Relaxed structures from a DFT study of SiH2I2 adsorbed on Si-terminated tetragonal WSi2(112)

They can include metastable forms and reference structures, such as a clean host or a free molecule. Learned potentials proposed many of the starting structures, and made any amorphous part.

A slab (H2I2Si61W24), relaxed in rev-vdW-DF2 with the first 48 atoms held:
89
Lattice="12.8777 0 0 -3.2607 9.6582 0 0 0 25" pbc="T T F"
Si 3.079 3.092 6
Si 9.518 3.092 6
Si -0.154 6.311 6
Si 6.285 6.311 6
Si 3.051 9.531 6
Si 9.49 9.531 6
Si 5.51 2.3 6.67
Si 11.949 2.3 6.67
Si 2.276 5.519 6.67
Si 8.715 5.519 6.67
Si -0.957 8.739 6.67
Si 5.482 8.739 6.67
W 1.479 1.485 7.322
W 7.918 1.485 7.322
W 4.685 4.705 7.322
W 11.124 4.705 7.322
W 1.451 7.924 7.322
W 7.89 7.924 7.322
Si 3.887 0.671 7.973
Si 10.326 0.671 7.973
Si 0.654 3.89 7.973
Si 7.093 3.89 7.973
Si 3.86 7.109 7.973
Si 10.299 7.109 7.973
Si 3.085 3.098 8.643
Si 9.524 3.098 8.643
Si -0.148 6.317 8.643
Si 6.29 6.317 8.643
Si 3.057 9.537 8.643
Si 9.496 9.537 8.643
W 5.493 2.283 9.294
W 11.932 2.283 9.294
W 2.26 5.503 9.294
W 8.699 5.503 9.294
W -0.973 8.722 9.294
W 5.465 8.722 9.294
Si 1.462 1.468 9.946
Si 7.901 1.468 9.946
Si 4.668 4.688 9.946
Si 11.107 4.688 9.946
Si 1.435 7.907 9.946
Si 7.874 7.907 9.946
Si 3.893 0.676 10.616
Si 10.332 0.676 10.616
Si 0.66 3.896 10.616
Si 7.099 3.896 10.616
Si 3.866 7.115 10.616
Si 10.304 7.115 10.616
W 3.075 3.09 11.275
W 9.517 3.087 11.278
W -0.158 6.307 11.273
W 6.281 6.31 11.271
W 3.051 9.526 11.279
W 9.487 9.528 11.272
Si 5.496 2.305 11.858
Si 11.944 2.296 11.883
Si 2.271 5.517 11.886
Si 8.709 5.524 11.864
Si -0.965 8.738 11.88
Si 5.478 8.733 11.885
Si 7.916 1.451 12.738
Si 1.465 1.452 12.761
Si 4.668 4.675 12.761
Si 11.118 4.67 12.751
Si 1.436 7.889 12.755
Si 7.878 7.895 12.76
W 3.915 0.702 13.175
W 10.356 0.703 13.183
W 0.684 3.924 13.181
W 7.123 3.923 13.17
W 3.892 7.141 13.182
W 10.33 7.143 13.182
Si 3.087 3.043 13.896
Si 9.52 3.037 13.9
Si -0.145 6.265 13.89
Si 6.298 6.265 13.88
Si 3.054 9.469 13.897
Si 9.499 9.485 13.891
Si 5.771 2.17 14.329
Si 8.948 5.402 14.348
Si -0.712 2.204 14.39
Si 2.486 5.424 14.401
Si -0.73 8.639 14.382
Si 5.705 8.633 14.396
H 5.145 4.966 16.081
Si 5.616 4.55 17.431
I 5.315 2.102 17.604
I 7.982 5.187 17.676
H 4.86 5.164 18.553

A slab (H2I2Si61W24), relaxed in rev-vdW-DF2 with the first 48 atoms held:
89
Lattice="12.8777 0 0 -3.2607 9.6582 0 0 0 25" pbc="T T F"
Si 3.079 3.092 6
Si 9.518 3.092 6
Si -0.154 6.311 6
Si 6.285 6.311 6
Si 3.051 9.531 6
Si 9.49 9.531 6
Si 5.51 2.3 6.67
Si 11.949 2.3 6.67
Si 2.276 5.519 6.67
Si 8.715 5.519 6.67
Si -0.957 8.739 6.67
Si 5.482 8.739 6.67
W 1.479 1.485 7.322
W 7.918 1.485 7.322
W 4.685 4.705 7.322
W 11.124 4.705 7.322
W 1.451 7.924 7.322
W 7.89 7.924 7.322
Si 3.887 0.671 7.973
Si 10.326 0.671 7.973
Si 0.654 3.89 7.973
Si 7.093 3.89 7.973
Si 3.86 7.109 7.973
Si 10.299 7.109 7.973
Si 3.085 3.098 8.643
Si 9.524 3.098 8.643
Si -0.148 6.317 8.643
Si 6.29 6.317 8.643
Si 3.057 9.537 8.643
Si 9.496 9.537 8.643
W 5.493 2.283 9.294
W 11.932 2.283 9.294
W 2.26 5.503 9.294
W 8.699 5.503 9.294
W -0.973 8.722 9.294
W 5.465 8.722 9.294
Si 1.462 1.468 9.946
Si 7.901 1.468 9.946
Si 4.668 4.688 9.946
Si 11.107 4.688 9.946
Si 1.435 7.907 9.946
Si 7.874 7.907 9.946
Si 3.893 0.676 10.616
Si 10.332 0.676 10.616
Si 0.66 3.896 10.616
Si 7.099 3.896 10.616
Si 3.866 7.115 10.616
Si 10.304 7.115 10.616
W 3.076 3.089 11.273
W 9.517 3.088 11.28
W -0.155 6.306 11.278
W 6.281 6.31 11.275
W 3.048 9.526 11.273
W 9.487 9.529 11.271
Si 5.502 2.299 11.88
Si 11.945 2.295 11.885
Si 2.272 5.516 11.883
Si 8.702 5.525 11.857
Si -0.963 8.743 11.864
Si 5.477 8.736 11.886
Si 11.122 4.67 12.737
Si 7.903 1.45 12.756
Si 1.467 1.457 12.759
Si 4.671 4.672 12.761
Si 1.446 7.89 12.751
Si 7.874 7.894 12.76
W 3.918 0.704 13.182
W 10.358 0.703 13.182
W 0.684 3.923 13.183
W 7.121 3.922 13.175
W 3.89 7.143 13.181
W 10.329 7.143 13.17
Si 3.088 3.046 13.891
Si 9.52 3.029 13.897
Si -0.152 6.256 13.9
Si 6.293 6.262 13.895
Si 3.06 9.484 13.89
Si 9.504 9.484 13.88
Si 8.978 5.388 14.329
Si -0.723 8.623 14.349
Si -0.707 2.195 14.396
Si 5.737 2.2 14.382
Si 2.495 5.423 14.39
Si 5.694 8.643 14.4
H 8.339 8.193 16.084
Si 8.813 7.768 17.43
I 8.513 5.318 17.584
I -1.699 8.401 17.687
H 8.053 8.372 18.555

A slab (H2I2Si61W24), relaxed in rev-vdW-DF2 with the first 48 atoms held:
89
Lattice="12.8777 0 0 -3.2607 9.6582 0 0 0 25" pbc="T T F"
Si 3.079 3.092 6
Si 9.518 3.092 6
Si -0.154 6.311 6
Si 6.285 6.311 6
Si 3.051 9.531 6
Si 9.49 9.531 6
Si 5.51 2.3 6.67
Si 11.949 2.3 6.67
Si 2.276 5.519 6.67
Si 8.715 5.519 6.67
Si -0.957 8.739 6.67
Si 5.482 8.739 6.67
W 1.479 1.485 7.322
W 7.918 1.485 7.322
W 4.685 4.705 7.322
W 11.124 4.705 7.322
W 1.451 7.924 7.322
W 7.89 7.924 7.322
Si 3.887 0.671 7.973
Si 10.326 0.671 7.973
Si 0.654 3.89 7.973
Si 7.093 3.89 7.973
Si 3.86 7.109 7.973
Si 10.299 7.109 7.973
Si 3.085 3.098 8.643
Si 9.524 3.098 8.643
Si -0.148 6.317 8.643
Si 6.29 6.317 8.643
Si 3.057 9.537 8.643
Si 9.496 9.537 8.643
W 5.493 2.283 9.294
W 11.932 2.283 9.294
W 2.26 5.503 9.294
W 8.699 5.503 9.294
W -0.973 8.722 9.294
W 5.465 8.722 9.294
Si 1.462 1.468 9.946
Si 7.901 1.468 9.946
Si 4.668 4.688 9.946
Si 11.107 4.688 9.946
Si 1.435 7.907 9.946
Si 7.874 7.907 9.946
Si 3.893 0.676 10.616
Si 10.332 0.676 10.616
Si 0.66 3.896 10.616
Si 7.099 3.896 10.616
Si 3.866 7.115 10.616
Si 10.304 7.115 10.616
W 3.077 3.092 11.27
W 9.516 3.09 11.27
W -0.156 6.308 11.269
W 6.284 6.309 11.269
W 3.051 9.528 11.273
W 9.487 9.528 11.269
Si 5.506 2.302 11.874
Si 11.945 2.298 11.884
Si 2.272 5.517 11.886
Si 8.71 5.52 11.882
Si -0.965 8.74 11.867
Si 5.478 8.736 11.883
Si 1.462 1.456 12.772
Si 7.904 1.455 12.76
Si 4.669 4.676 12.765
Si 11.109 4.675 12.761
Si 1.44 7.893 12.764
Si 7.876 7.896 12.767
W 3.919 0.705 13.165
W 10.354 0.704 13.18
W 0.684 3.923 13.176
W 7.122 3.922 13.178
W 3.891 7.14 13.177
W 10.33 7.144 13.179
Si 3.084 3.049 13.891
Si 9.526 3.054 13.885
Si -0.141 6.268 13.883
Si 6.294 6.276 13.884
Si 3.055 9.488 13.893
Si 9.497 9.497 13.885
Si -0.747 2.229 14.399
Si 5.697 2.219 14.374
Si 2.468 5.435 14.403
Si 8.91 5.439 14.389
Si -0.752 8.655 14.352
Si 5.659 8.667 14.394
H 4.99 1.673 16.933
I 1.785 1.44 17.339
I 1.372 8.143 17.369
Si 4.121 0.849 17.829
H 4.385 1.11 19.268

A slab (H2I2Si61W24), relaxed in rev-vdW-DF2 with the first 48 atoms held:
89
Lattice="12.8777 0 0 -3.2607 9.6582 0 0 0 25" pbc="T T F"
Si 3.079 3.092 6
Si 9.518 3.092 6
Si -0.154 6.311 6
Si 6.285 6.311 6
Si 3.051 9.531 6
Si 9.49 9.531 6
Si 5.51 2.3 6.67
Si 11.949 2.3 6.67
Si 2.276 5.519 6.67
Si 8.715 5.519 6.67
Si -0.957 8.739 6.67
Si 5.482 8.739 6.67
W 1.479 1.485 7.322
W 7.918 1.485 7.322
W 4.685 4.705 7.322
W 11.124 4.705 7.322
W 1.451 7.924 7.322
W 7.89 7.924 7.322
Si 3.887 0.671 7.973
Si 10.326 0.671 7.973
Si 0.654 3.89 7.973
Si 7.093 3.89 7.973
Si 3.86 7.109 7.973
Si 10.299 7.109 7.973
Si 3.085 3.098 8.643
Si 9.524 3.098 8.643
Si -0.148 6.317 8.643
Si 6.29 6.317 8.643
Si 3.057 9.537 8.643
Si 9.496 9.537 8.643
W 5.493 2.283 9.294
W 11.932 2.283 9.294
W 2.26 5.503 9.294
W 8.699 5.503 9.294
W -0.973 8.722 9.294
W 5.465 8.722 9.294
Si 1.462 1.468 9.946
Si 7.901 1.468 9.946
Si 4.668 4.688 9.946
Si 11.107 4.688 9.946
Si 1.435 7.907 9.946
Si 7.874 7.907 9.946
Si 3.893 0.676 10.616
Si 10.332 0.676 10.616
Si 0.66 3.896 10.616
Si 7.099 3.896 10.616
Si 3.866 7.115 10.616
Si 10.304 7.115 10.616
W 3.077 3.09 11.27
W 9.516 3.092 11.271
W -0.155 6.309 11.269
W 6.283 6.308 11.269
W 3.048 9.528 11.269
W 9.49 9.528 11.273
Si 5.506 2.298 11.884
Si 11.945 2.302 11.875
Si 2.271 5.52 11.882
Si 8.711 5.517 11.886
Si -0.961 8.736 11.883
Si 5.474 8.74 11.867
Si 1.465 1.455 12.76
Si 7.9 1.456 12.772
Si 4.67 4.675 12.761
Si 11.108 4.676 12.765
Si 1.436 7.896 12.767
Si 7.879 7.893 12.764
W 3.915 0.704 13.18
W 10.358 0.706 13.166
W 0.684 3.922 13.178
W 7.123 3.923 13.177
W 3.89 7.143 13.179
W 10.329 7.14 13.177
Si 9.523 3.049 13.891
Si 3.087 3.054 13.885
Si -0.145 6.275 13.884
Si 6.297 6.268 13.883
Si 3.058 9.496 13.885
Si 9.494 9.488 13.893
Si -0.742 2.219 14.375
Si 5.693 2.228 14.399
Si 2.471 5.439 14.39
Si 8.907 5.434 14.403
Si -0.779 8.667 14.394
Si 5.687 8.655 14.353
H 11.421 1.673 16.941
I 8.217 1.425 17.34
I 7.818 8.141 17.366
Si 10.555 0.843 17.832
H 10.814 1.102 19.273

A slab (H2I2Si61W24), relaxed in rev-vdW-DF2 with the first 48 atoms held:
89
Lattice="12.8777 0 0 -3.2607 9.6582 0 0 0 25" pbc="T T F"
Si 3.079 3.092 6
Si 9.518 3.092 6
Si -0.154 6.311 6
Si 6.285 6.311 6
Si 3.051 9.531 6
Si 9.49 9.531 6
Si 5.51 2.3 6.67
Si 11.949 2.3 6.67
Si 2.276 5.519 6.67
Si 8.715 5.519 6.67
Si -0.957 8.739 6.67
Si 5.482 8.739 6.67
W 1.479 1.485 7.322
W 7.918 1.485 7.322
W 4.685 4.705 7.322
W 11.124 4.705 7.322
W 1.451 7.924 7.322
W 7.89 7.924 7.322
Si 3.887 0.671 7.973
Si 10.326 0.671 7.973
Si 0.654 3.89 7.973
Si 7.093 3.89 7.973
Si 3.86 7.109 7.973
Si 10.299 7.109 7.973
Si 3.085 3.098 8.643
Si 9.524 3.098 8.643
Si -0.148 6.317 8.643
Si 6.29 6.317 8.643
Si 3.057 9.537 8.643
Si 9.496 9.537 8.643
W 5.493 2.283 9.294
W 11.932 2.283 9.294
W 2.26 5.503 9.294
W 8.699 5.503 9.294
W -0.973 8.722 9.294
W 5.465 8.722 9.294
Si 1.462 1.468 9.946
Si 7.901 1.468 9.946
Si 4.668 4.688 9.946
Si 11.107 4.688 9.946
Si 1.435 7.907 9.946
Si 7.874 7.907 9.946
Si 3.893 0.676 10.616
Si 10.332 0.676 10.616
Si 0.66 3.896 10.616
Si 7.099 3.896 10.616
Si 3.866 7.115 10.616
Si 10.304 7.115 10.616
W 3.078 3.087 11.278
W 9.514 3.09 11.275
W -0.158 6.31 11.271
W 6.281 6.307 11.272
W 3.048 9.528 11.272
W 9.49 9.526 11.279
Si 5.506 2.296 11.883
Si 11.935 2.305 11.858
Si 2.27 5.524 11.864
Si 8.71 5.517 11.886
Si -0.961 8.733 11.885
Si 5.474 8.738 11.88
Si 1.477 1.451 12.738
Si 7.904 1.453 12.762
Si 4.679 4.67 12.75
Si 11.107 4.674 12.762
Si 1.44 7.896 12.76
Si 7.875 7.889 12.755
W 3.917 0.703 13.183
W 10.354 0.702 13.175
W 0.684 3.923 13.17
W 7.123 3.924 13.181
W 3.891 7.143 13.182
W 10.331 7.141 13.182
Si 3.081 3.037 13.9
Si 9.526 3.043 13.896
Si -0.141 6.265 13.88
Si 6.294 6.265 13.89
Si 3.061 9.485 13.89
Si 9.493 9.469 13.897
Si -0.669 2.17 14.329
Si 2.508 5.403 14.348
Si 5.726 2.205 14.39
Si 8.925 5.424 14.401
Si -0.734 8.633 14.396
Si 5.708 8.64 14.382
H -1.288 4.967 16.087
Si -0.815 4.545 17.434
I 11.755 2.098 17.6
I 1.555 5.173 17.675
H -1.566 5.158 18.561
